Relaxed crystal structures

CaZr4Se8 (R-3m), relaxed in r2SCAN+rVV10:
{"group": "R-3m", "cell": {"a": 7.549, "c": 20.448}, "sites": [["Ca", "3a", 0, 0, 0], ["Zr", "3b", 0, 0, 0.5], ["Zr", "9d", 0.5, 0, 0.5], ["Se", "6c", 0, 0, 0.2442], ["Se", "18h", 0.1636, 0.8364, 0.579]]}

CaCu3Se3 (R-3), relaxed in r2SCAN+rVV10:
{"group": "R-3", "cell": {"a": 6.867, "c": 20.434}, "sites": [["Ca", "6c", 0, 0, 0.1664], ["Cu", "18f", 0.0015, 0.344, 0.626], ["Se", "18f", 0.0009, 0.3258, 0.4137]]}

Cu3ZrSe3 (R-3), relaxed in r2SCAN+rVV10:
{"group": "R-3", "cell": {"a": 6.773, "c": 19.35}, "sites": [["Zr", "6c", 0, 0, 0.1677], ["Cu", "18f", -0.0017, 0.3564, 0.6268], ["Se", "18f", -0.0002, 0.3187, 0.421]]}

Cu3ZrSe3 (P-1), relaxed in r2SCAN+rVV10:
{"group": "P-1", "cell": {"a": 6.868, "b": 6.699, "c": 7.62, "alpha": 92.31, "beta": 61.55, "gamma": 120.48}, "sites": [["Zr", "2i", 0.6387, 0.7757, 0.5026], ["Cu", "2i", 0.7849, 0.7619, 0.8454], ["Cu", "2i", 0.3859, -0.001, 0.9041], ["Cu", "2i", 0.0899, 0.3773, 0.8862], ["Se", "2i", 0.148, 0.8809, 0.2862], ["Se", "2i", 0.824, 0.2447, 0.2703], ["Se", "2i", 0.5069, 0.5965, 0.2302]]}

ZrAsSe (Immm), relaxed in r2SCANh:
{"group": "Immm", "cell": {"a": 3.69, "b": 5.217, "c": 12.802}, "sites": [["Zr", "4i", 0, 0, 0.3682], ["As", "4g", 0, 0.2366, 0], ["Se", "4j", 0.5, 0, 0.2112]]}
